Relaxed structures: amorphous Hf0.8La0.2O1.38N0.35 on GaN

The learned potential PET-MAD made the insulator by melting and quenching. DFT then relaxed each cell, the stacks only partly.

A periodic stack with two interfaces, and hydrogen caps where the channel is cut (Ga120H18Hf32La8N136O61), relaxed in r2SCAN:
375
Lattice="9.5674 5.5237 0 -9.5674 5.5237 0 0 0 46.8598" pbc="T T T"
Ga 1.659 2.812 0.029
Ga -1.553 2.691 0.117
Ga -6.445 5.492 0.101
Ga 1.673 8.164 0.088
Ga -0.023 10.991 0.088
Ga -1.594 8.315 0.161
N 4.778 4.469 0.473
N -1.68 4.569 0.603
N 1.522 4.654 0.572
N -0.002 7.31 0.591
N 3.342 7.317 0.606
N 6.395 7.313 0.632
N -6.343 7.355 0.613
N 0.091 1.813 0.68
N -4.822 4.631 0.699
N 7.925 4.629 0.697
N 1.566 10.04 0.693
N -3.112 7.353 0.795
Ga 1.579 4.623 2.549
Ga 4.785 4.578 2.507
Ga 0.018 1.838 2.617
Ga 3.201 1.847 2.586
Ga -4.784 4.602 2.617
Ga -1.604 4.612 2.567
Ga 7.958 4.613 2.623
Ga -0.001 7.347 2.574
Ga 3.226 7.354 2.563
Ga 6.371 7.353 2.583
Ga 1.59 10.115 2.623
Ga -3.189 7.365 2.667
N 0 0 3.237
N -4.784 2.762 3.237
N -1.595 2.762 3.237
N 1.595 2.762 3.237
N 4.784 2.762 3.237
N -6.378 5.524 3.237
N -3.189 5.524 3.237
N 0 5.524 3.237
N 3.189 5.524 3.237
N 6.378 5.524 3.237
N -1.595 8.286 3.237
N 1.595 8.286 3.237
Ga 0 0 5.194
Ga -4.784 2.762 5.194
Ga -1.595 2.762 5.194
Ga 1.595 2.762 5.194
Ga 4.784 2.762 5.194
Ga -6.378 5.524 5.194
Ga -3.189 5.524 5.194
Ga 0 5.524 5.194
Ga 3.189 5.524 5.194
Ga 6.378 5.524 5.194
Ga -1.595 8.286 5.194
Ga 1.595 8.286 5.194
N -3.189 1.841 5.835
N 0 1.841 5.835
N 3.189 1.841 5.835
N -7.973 4.603 5.835
N -4.784 4.603 5.835
N -1.595 4.603 5.835
N 1.595 4.603 5.835
N 4.784 4.603 5.835
N 7.973 4.603 5.835
N -3.189 7.365 5.835
N 0 7.365 5.835
N 3.189 7.365 5.835
Ga -3.189 1.841 7.792
Ga 0 1.841 7.792
Ga 3.189 1.841 7.792
Ga -7.973 4.603 7.792
Ga -4.784 4.603 7.792
Ga -1.595 4.603 7.792
Ga 1.595 4.603 7.792
Ga 4.784 4.603 7.792
Ga 7.973 4.603 7.792
Ga -3.189 7.365 7.792
Ga 0 7.365 7.792
Ga 3.189 7.365 7.792
N 0 0 8.432
N -4.784 2.762 8.432
N -1.595 2.762 8.432
N 1.595 2.762 8.432
N 4.784 2.762 8.432
N -6.378 5.524 8.432
N -3.189 5.524 8.432
N 0 5.524 8.432
N 3.189 5.524 8.432
N 6.378 5.524 8.432
N -1.595 8.286 8.432
N 1.595 8.286 8.432
Ga 0 0 10.389
Ga -4.784 2.762 10.389
Ga -1.595 2.762 10.389
Ga 1.595 2.762 10.389
Ga 4.784 2.762 10.389
Ga -6.378 5.524 10.389
Ga -3.189 5.524 10.389
Ga 0 5.524 10.389
Ga 3.189 5.524 10.389
Ga 6.378 5.524 10.389
Ga -1.595 8.286 10.389
Ga 1.595 8.286 10.389
N -3.189 1.841 11.029
N 0 1.841 11.029
N 3.189 1.841 11.029
N -7.973 4.603 11.029
N -4.784 4.603 11.029
N -1.595 4.603 11.029
N 1.595 4.603 11.029
N 4.784 4.603 11.029
N 7.973 4.603 11.029
N -3.189 7.365 11.029
N 0 7.365 11.029
N 3.189 7.365 11.029
H -3.189 1.841 12.049
H 0 1.841 12.049
H 3.189 1.841 12.049
H -7.973 4.603 12.049
H -1.595 4.603 12.049
H 4.784 4.603 12.049
H -3.189 7.365 12.049
H 0 7.365 12.049
H 3.189 7.365 12.049
H -3.189 1.841 16.009
H 0 1.841 16.009
H 3.189 1.841 16.009
H -7.973 4.603 16.009
H -1.595 4.603 16.009
H 4.784 4.603 16.009
H -3.189 7.365 16.009
H 0 7.365 16.009
H 3.189 7.365 16.009
N -3.189 1.841 17.029
N 0 1.841 17.029
N 3.189 1.841 17.029
N -7.973 4.603 17.029
N -4.784 4.603 17.029
N -1.595 4.603 17.029
N 1.595 4.603 17.029
N 4.784 4.603 17.029
N 7.973 4.603 17.029
N -3.189 7.365 17.029
N 0 7.365 17.029
N 3.189 7.365 17.029
Ga 0 0 17.669
Ga -4.784 2.762 17.669
Ga -1.595 2.762 17.669
Ga 1.595 2.762 17.669
Ga 4.784 2.762 17.669
Ga -6.378 5.524 17.669
Ga -3.189 5.524 17.669
Ga 0 5.524 17.669
Ga 3.189 5.524 17.669
Ga 6.378 5.524 17.669
Ga -1.595 8.286 17.669
Ga 1.595 8.286 17.669
N 0 0 19.626
N -4.784 2.762 19.626
N -1.595 2.762 19.626
N 1.595 2.762 19.626
N 4.784 2.762 19.626
N -6.378 5.524 19.626
N -3.189 5.524 19.626
N 0 5.524 19.626
N 3.189 5.524 19.626
N 6.378 5.524 19.626
N -1.595 8.286 19.626
N 1.595 8.286 19.626
Ga -3.189 1.841 20.266
Ga 0 1.841 20.266
Ga 3.189 1.841 20.266
Ga -7.973 4.603 20.266
Ga -4.784 4.603 20.266
Ga -1.595 4.603 20.266
Ga 1.595 4.603 20.266
Ga 4.784 4.603 20.266
Ga 7.973 4.603 20.266
Ga -3.189 7.365 20.266
Ga 0 7.365 20.266
Ga 3.189 7.365 20.266
N -3.189 1.841 22.223
N 0 1.841 22.223
N 3.189 1.841 22.223
N -7.973 4.603 22.223
N -4.784 4.603 22.223
N -1.595 4.603 22.223
N 1.595 4.603 22.223
N 4.784 4.603 22.223
N 7.973 4.603 22.223
N -3.189 7.365 22.223
N 0 7.365 22.223
N 3.189 7.365 22.223
Ga 0 0 22.863
Ga -4.784 2.762 22.863
Ga -1.595 2.762 22.863
Ga 1.595 2.762 22.863
Ga 4.784 2.762 22.863
Ga -6.378 5.524 22.863
Ga -3.189 5.524 22.863
Ga 0 5.524 22.863
Ga 3.189 5.524 22.863
Ga 6.378 5.524 22.863
Ga -1.595 8.286 22.863
Ga 1.595 8.286 22.863
N 0 0 24.82
N -4.784 2.762 24.82
N -1.595 2.762 24.82
N 1.595 2.762 24.82
N 4.784 2.762 24.82
N -6.378 5.524 24.82
N -3.189 5.524 24.82
N 0 5.524 24.82
N 3.189 5.524 24.82
N 6.378 5.524 24.82
N -1.595 8.286 24.82
N 1.595 8.286 24.82
Ga -1.602 4.607 25.45
Ga -3.192 1.842 25.461
Ga 0.003 1.842 25.477
Ga -7.968 4.612 25.462
Ga -4.789 4.611 25.472
Ga 1.595 4.599 25.453
Ga 4.79 4.603 25.464
Ga 7.97 4.607 25.472
Ga -6.376 7.365 25.487
Ga -3.192 7.372 25.48
Ga -0.004 7.379 25.462
Ga 3.188 7.372 25.458
N -3.197 1.872 27.385
N 0.01 1.855 27.447
N 3.186 1.865 27.445
N -7.97 4.642 27.402
N -4.8 4.649 27.413
N -1.609 4.645 27.388
N 1.59 4.613 27.408
N 4.785 4.624 27.414
N 7.961 4.635 27.415
N -3.208 7.402 27.441
N -0.018 7.419 27.414
N 3.169 7.389 27.408
Ga -0.005 0.004 28.041
Ga -1.6 2.801 28.026
Ga 3.191 5.542 27.973
Ga -3.199 5.553 28.042
Ga -0.015 5.563 27.965
Ga 1.577 8.335 28.025
Ga -4.783 2.8 28.051
Ga 1.592 2.778 28.082
Ga 4.773 2.797 28.089
Ga -6.391 5.546 28.125
Ga 6.375 5.572 28.083
Ga -1.618 8.33 28.09
O -1.644 2.834 29.827
O 0.067 5.611 29.795
N -4.807 2.869 29.928
O -3.245 5.612 29.913
O 3.176 5.585 29.89
O -1.691 8.378 29.932
O 1.714 8.497 29.884
O 0.035 10.773 29.904
O 1.718 2.915 29.962
O 4.573 2.95 29.963
N 6.339 5.588 29.975
N -6.467 5.62 30.05
Hf 3.187 7.417 30.924
Hf -2.969 2.028 30.975
Hf -4.642 4.675 31.008
Hf 1.389 4.726 30.989
Hf 3.218 1.89 31.122
Hf -8.008 4.635 31.133
Hf 4.91 4.729 31.13
Hf 8.014 4.659 31.125
La -1.552 6.54 31.341
O 1.584 6.487 31.984
O 1.59 0.987 32.139
O 3.112 3.813 32.126
O -0.051 4.094 32.139
N -1.578 1.01 32.156
O 3.044 9.106 32.181
N -3.5 3.64 32.306
O 6.369 3.985 32.285
O -4.888 6.461 32.288
N 4.573 6.519 32.267
N -0.376 9.138 32.507
Hf -0.032 2.144 32.554
O -2.382 6.987 33.593
Hf 4.928 8.089 33.61
La 1.199 7.715 34.001
Hf -1.981 9.006 34.026
Hf -4.309 6.759 34.256
O 3.307 1.981 34.414
La 3.561 4.322 34.41
N 0.123 2.337 34.564
O 6.14 7.101 34.694
O 5.6 3.249 34.762
O 1.39 5.401 34.9
O 3.313 8.08 34.906
O -8.095 4.767 35.142
O -4.633 4.916 35.083
O 8.001 5.061 35.284
O -0.567 8.277 35.435
Hf 1.684 1.291 35.459
Hf -1.686 1.573 35.571
O -1.673 3.705 35.88
Hf 0.317 4.149 35.938
Hf -6.284 4.195 36.114
O 1.904 3.111 36.596
Hf -0.086 9.856 36.639
O 0.095 0.823 36.848
O -6.532 6.1 36.881
O -3.304 6.967 36.879
O -2.7 1.588 37.316
La -2.974 4.718 37.388
O 1.732 9.018 37.485
O -5.133 3.603 37.627
O -0.226 4.952 37.776
O -1.693 9.765 38.17
Hf -3.134 8.169 38.379
La 2.752 1.964 38.637
Hf 6.684 5.958 38.777
O 5.237 4.324 38.989
Hf 3.102 8.414 39.006
O 2.263 6.503 39.139
Hf 0.698 5.315 39.496
O -4.562 7.153 39.516
N 4.926 6.984 39.575
O -1.967 7.237 39.634
O 2.118 4.007 39.816
O -1.892 1.63 40.041
O -2.704 4.617 40.002
O 1.411 0.919 40.119
Hf 3.764 5.369 40.084
O -5.306 4.02 40.294
O 1.699 9.114 40.303
Hf -3.554 2.895 40.603
Hf -3.441 6.284 41.002
La -0.446 8.405 41.078
Hf -0.217 1.134 41.338
O 0.238 6.012 41.259
Hf -6.866 5.047 41.421
O 8.106 5.13 41.965
O 3.461 5.589 41.971
O -5.237 6.155 42.076
O -2.531 7.62 42.255
O -3.345 2.382 42.466
N -0.378 2.705 42.667
N -8.382 5.816 42.686
O -3.01 5.139 42.923
N -6.371 3.773 42.961
O -0.151 8.629 43.303
La 1.312 4.915 43.414
Hf -2.153 3.441 43.781
La 4.267 7.081 43.776
Hf 7.906 4.57 43.96
Hf -4.994 5.089 43.981
Hf -2.18 6.776 44.092
Hf 1.501 9.584 44.105
Hf 0.514 1.599 44.21
N -0.763 5.385 44.724
N -4.072 3.408 44.945
O 3.004 5.465 44.899
O 6.379 5.54 44.857
O 1.704 2.929 45.001
O -6.691 5.417 45.116
O 1.961 7.993 45.149
N -0.114 10.824 45.052
O -1.231 2.377 45.179
N -3.96 6.559 45.233
O -1.967 8.478 45.175
Ga -0.155 5.486 46.636
Ga 3.175 5.471 46.744
Ga -4.655 8.037 46.741
Ga -4.636 2.871 46.778
Ga 6.348 5.494 46.752
Ga -3.281 5.579 46.853

A periodic stack with two interfaces, and hydrogen caps where the channel is cut (Ga120H18Hf32La8N136O61), relaxed in r2SCAN:
375
Lattice="9.5674 5.5237 0 -9.5674 5.5237 0 0 0 47.0168" pbc="T T T"
Ga -6.359 5.512 0.001
Ga -4.762 8.281 0.008
Ga -1.587 2.712 0.057
Ga 3.201 5.48 0.054
Ga 4.778 8.237 0.07
Ga -3.17 5.501 0.346
N -7.94 4.593 0.633
N -1.562 4.588 0.638
N 1.61 4.551 0.643
N 4.81 4.58 0.644
N 0.024 7.349 0.589
N 6.379 7.323 0.645
N -3.153 7.358 0.641
N -1.574 10.11 0.619
N 0.027 1.794 0.657
N -4.769 4.573 0.669
N -6.324 7.335 0.653
N 3.178 7.316 0.686
Ga 0.012 1.826 2.583
Ga -7.978 4.606 2.576
Ga -4.802 4.592 2.64
Ga -1.568 4.591 2.624
Ga 1.599 4.592 2.582
Ga 4.791 4.607 2.584
Ga 7.976 4.612 2.56
Ga 6.379 7.349 2.585
Ga -6.376 7.365 2.591
Ga -3.184 7.389 2.626
Ga 0.005 7.365 2.56
Ga 3.178 7.356 2.613
N 0 0 3.237
N -4.784 2.762 3.237
N -1.595 2.762 3.237
N 1.595 2.762 3.237
N 4.784 2.762 3.237
N -6.378 5.524 3.237
N -3.189 5.524 3.237
N 0 5.524 3.237
N 3.189 5.524 3.237
N 6.378 5.524 3.237
N -1.595 8.286 3.237
N 1.595 8.286 3.237
Ga 0 0 5.194
Ga -4.784 2.762 5.194
Ga -1.595 2.762 5.194
Ga 1.595 2.762 5.194
Ga 4.784 2.762 5.194
Ga -6.378 5.524 5.194
Ga -3.189 5.524 5.194
Ga 0 5.524 5.194
Ga 3.189 5.524 5.194
Ga 6.378 5.524 5.194
Ga -1.595 8.286 5.194
Ga 1.595 8.286 5.194
N -3.189 1.841 5.835
N 0 1.841 5.835
N 3.189 1.841 5.835
N -7.973 4.603 5.835
N -4.784 4.603 5.835
N -1.595 4.603 5.835
N 1.595 4.603 5.835
N 4.784 4.603 5.835
N 7.973 4.603 5.835
N -3.189 7.365 5.835
N 0 7.365 5.835
N 3.189 7.365 5.835
Ga -3.189 1.841 7.792
Ga 0 1.841 7.792
Ga 3.189 1.841 7.792
Ga -7.973 4.603 7.792
Ga -4.784 4.603 7.792
Ga -1.595 4.603 7.792
Ga 1.595 4.603 7.792
Ga 4.784 4.603 7.792
Ga 7.973 4.603 7.792
Ga -3.189 7.365 7.792
Ga 0 7.365 7.792
Ga 3.189 7.365 7.792
N 0 0 8.432
N -4.784 2.762 8.432
N -1.595 2.762 8.432
N 1.595 2.762 8.432
N 4.784 2.762 8.432
N -6.378 5.524 8.432
N -3.189 5.524 8.432
N 0 5.524 8.432
N 3.189 5.524 8.432
N 6.378 5.524 8.432
N -1.595 8.286 8.432
N 1.595 8.286 8.432
Ga 0 0 10.389
Ga -4.784 2.762 10.389
Ga -1.595 2.762 10.389
Ga 1.595 2.762 10.389
Ga 4.784 2.762 10.389
Ga -6.378 5.524 10.389
Ga -3.189 5.524 10.389
Ga 0 5.524 10.389
Ga 3.189 5.524 10.389
Ga 6.378 5.524 10.389
Ga -1.595 8.286 10.389
Ga 1.595 8.286 10.389
N -3.189 1.841 11.029
N 0 1.841 11.029
N 3.189 1.841 11.029
N -7.973 4.603 11.029
N -4.784 4.603 11.029
N -1.595 4.603 11.029
N 1.595 4.603 11.029
N 4.784 4.603 11.029
N 7.973 4.603 11.029
N -3.189 7.365 11.029
N 0 7.365 11.029
N 3.189 7.365 11.029
H -3.189 1.841 12.049
H 0 1.841 12.049
H 3.189 1.841 12.049
H -7.973 4.603 12.049
H -1.595 4.603 12.049
H 4.784 4.603 12.049
H -3.189 7.365 12.049
H 0 7.365 12.049
H 3.189 7.365 12.049
H -3.189 1.841 16.009
H 0 1.841 16.009
H 3.189 1.841 16.009
H -7.973 4.603 16.009
H -1.595 4.603 16.009
H 4.784 4.603 16.009
H -3.189 7.365 16.009
H 0 7.365 16.009
H 3.189 7.365 16.009
N -3.189 1.841 17.029
N 0 1.841 17.029
N 3.189 1.841 17.029
N -7.973 4.603 17.029
N -4.784 4.603 17.029
N -1.595 4.603 17.029
N 1.595 4.603 17.029
N 4.784 4.603 17.029
N 7.973 4.603 17.029
N -3.189 7.365 17.029
N 0 7.365 17.029
N 3.189 7.365 17.029
Ga 0 0 17.669
Ga -4.784 2.762 17.669
Ga -1.595 2.762 17.669
Ga 1.595 2.762 17.669
Ga 4.784 2.762 17.669
Ga -6.378 5.524 17.669
Ga -3.189 5.524 17.669
Ga 0 5.524 17.669
Ga 3.189 5.524 17.669
Ga 6.378 5.524 17.669
Ga -1.595 8.286 17.669
Ga 1.595 8.286 17.669
N 0 0 19.626
N -4.784 2.762 19.626
N -1.595 2.762 19.626
N 1.595 2.762 19.626
N 4.784 2.762 19.626
N -6.378 5.524 19.626
N -3.189 5.524 19.626
N 0 5.524 19.626
N 3.189 5.524 19.626
N 6.378 5.524 19.626
N -1.595 8.286 19.626
N 1.595 8.286 19.626
Ga -3.189 1.841 20.266
Ga 0 1.841 20.266
Ga 3.189 1.841 20.266
Ga -7.973 4.603 20.266
Ga -4.784 4.603 20.266
Ga -1.595 4.603 20.266
Ga 1.595 4.603 20.266
Ga 4.784 4.603 20.266
Ga 7.973 4.603 20.266
Ga -3.189 7.365 20.266
Ga 0 7.365 20.266
Ga 3.189 7.365 20.266
N -3.189 1.841 22.223
N 0 1.841 22.223
N 3.189 1.841 22.223
N -7.973 4.603 22.223
N -4.784 4.603 22.223
N -1.595 4.603 22.223
N 1.595 4.603 22.223
N 4.784 4.603 22.223
N 7.973 4.603 22.223
N -3.189 7.365 22.223
N 0 7.365 22.223
N 3.189 7.365 22.223
Ga 0 0 22.863
Ga -4.784 2.762 22.863
Ga -1.595 2.762 22.863
Ga 1.595 2.762 22.863
Ga 4.784 2.762 22.863
Ga -6.378 5.524 22.863
Ga -3.189 5.524 22.863
Ga 0 5.524 22.863
Ga 3.189 5.524 22.863
Ga 6.378 5.524 22.863
Ga -1.595 8.286 22.863
Ga 1.595 8.286 22.863
N 0 0 24.82
N -4.784 2.762 24.82
N -1.595 2.762 24.82
N 1.595 2.762 24.82
N 4.784 2.762 24.82
N -6.378 5.524 24.82
N -3.189 5.524 24.82
N 0 5.524 24.82
N 3.189 5.524 24.82
N 6.378 5.524 24.82
N -1.595 8.286 24.82
N 1.595 8.286 24.82
Ga -3.172 1.84 25.429
Ga -4.795 4.634 25.429
Ga 3.156 7.36 25.445
Ga 0.004 1.846 25.494
Ga 3.178 1.84 25.486
Ga -7.976 4.605 25.503
Ga -1.589 4.608 25.463
Ga 1.581 4.601 25.494
Ga 4.78 4.605 25.457
Ga -3.187 7.373 25.451
Ga 0.007 7.365 25.497
Ga -1.584 10.13 25.469
N 3.159 1.849 27.433
N -3.207 1.873 27.419
N -7.994 4.642 27.446
N -4.848 4.642 27.391
N -1.628 4.622 27.373
N 1.567 4.628 27.432
N 4.771 4.634 27.4
N 7.976 4.652 27.403
N -3.206 7.392 27.378
N 0.015 7.396 27.428
N 3.138 7.399 27.424
N -0.019 1.887 27.454
Ga -4.827 2.8 27.709
Ga 4.771 2.767 27.988
Ga 3.151 5.548 28.036
Ga 6.375 5.534 27.996
Ga -3.215 5.556 28.003
Ga -1.598 8.287 28.031
Ga -0.003 0.046 28.096
Ga -1.605 2.826 28.059
Ga 1.585 2.808 28.126
Ga -6.422 5.546 28.152
Ga -0.049 5.561 28.161
Ga 1.548 8.343 28.195
O 4.58 2.893 29.823
O -3.408 5.427 29.771
O -1.668 8.5 29.8
O -1.76 2.786 29.937
O 3.228 5.607 29.863
O 6.349 5.637 29.881
O -0.037 0.136 29.975
O 1.589 2.728 29.981
N -0.284 5.477 29.969
O -6.499 5.628 30.011
O 1.703 8.578 29.99
Hf 4.644 4.61 30.881
Hf -1.963 4.864 30.916
Hf -1.531 10.002 30.984
Hf -6.208 7.313 31.167
Hf -3.044 1.797 31.261
Hf 0.162 2.019 31.32
Hf 1.703 10.02 31.381
La 1.367 5.514 31.517
O 6.343 3.929 32.142
N -1.536 0.955 32.184
N -3.459 3.488 32.239
O -0.314 3.761 32.22
O 4.84 6.444 32.2
N 1.721 1.156 32.284
N 3.436 3.885 32.286
N -0.131 9.613 32.354
O -2.066 6.12 32.477
O -4.932 6.876 32.646
N 2.498 9.027 32.987
Hf -3.101 7.655 33.343
Hf 4.393 8.374 33.316
O 0.824 6.524 33.671
Hf 4.693 5.015 33.902
Hf 8.305 5.543 34.046
Hf 0.612 8.571 33.993
La -2.122 4.313 34.152
La 2.993 2.139 34.367
O -1.539 8.727 34.399
O 5.131 3.094 34.588
O 6.471 5.5 34.699
O 4.202 6.95 34.79
O -4.356 3.77 34.876
O -1.02 1.88 34.969
O -2.774 6.406 35.033
O 0.48 10.461 35.036
N 3.014 4.612 35.141
Hf 1.346 5.875 35.53
O 0.647 7.865 36.001
N 0.199 4.388 36.329
Hf 5.07 7.969 36.46
La -2.091 7.705 36.581
Hf -0.801 2.664 36.736
O -6.456 6.488 36.673
La -7.975 4.758 36.987
Hf 3.794 4.77 36.98
N -2.717 3.299 37.166
O 3.507 8.679 37.441
O 5.285 3.326 37.538
N 2.267 6.095 37.481
O 5.197 6.186 37.493
O 0.106 1.232 37.85
O 2.623 3.44 37.966
O -1.041 5.951 38.176
Hf -5.617 7.407 38.215
O -3.788 6.322 38.313
Hf 0.885 4.913 38.421
Hf -2.52 4.791 38.64
Hf 2.666 7.56 39.006
O -0.774 3.468 39.259
O 8.348 4.923 39.271
O 1.601 9.361 39.318
La 6.085 4.711 39.364
Hf -0.621 1.284 39.711
O 0.93 6.728 39.791
O -5.829 6.212 39.927
O 3.871 6.101 40.02
O 4.426 3.143 40.229
O 1.56 4.172 40.241
O -2.524 8.105 40.206
O 6.942 7.015 40.438
O 3.847 8.699 40.396
La -0.332 8.723 40.584
O -2.749 5.245 40.685
O 0.834 0.565 40.818
Hf -3.958 6.914 40.81
Hf -7.022 4.885 40.921
Hf 5.094 7.265 41.202
Hf 3.243 4.469 41.318
La -0.299 4.883 41.397
N 4.986 5.44 42.372
O 1.799 5.548 42.488
O -5.857 5.523 42.619
N 1.617 9.332 42.576
O -1.431 9.292 42.715
O -4.018 7.567 42.757
O 3.009 3.187 42.874
O 0.132 3.313 42.921
O 4.628 8.136 42.924
Hf -6.289 3.835 43.905
Hf -5.816 7.182 43.89
Hf -3.078 9.146 43.885
Hf 0.145 9.246 44.062
Hf 1.658 4.478 44.151
Hf 4.744 6.371 44.199
Hf -0.038 1.871 44.312
N 6.241 5.34 45.026
N 0.074 10.976 45.002
N 1.74 2.525 45.097
O -1.592 8.366 45.116
O 0.236 5.379 45.153
O 3.209 5.421 45.171
O -6.078 5.495 45.178
O -4.565 8.137 45.179
O 1.733 8.492 45.161
O -1.474 2.647 45.276
O 4.485 8.171 45.298
Ga 0.043 5.499 46.949
Ga 6.413 5.486 46.897
Ga 0.024 11.011 46.91
Ga 1.632 2.69 46.986
Ga -1.563 8.282 46.98
Ga 1.647 8.273 47.006
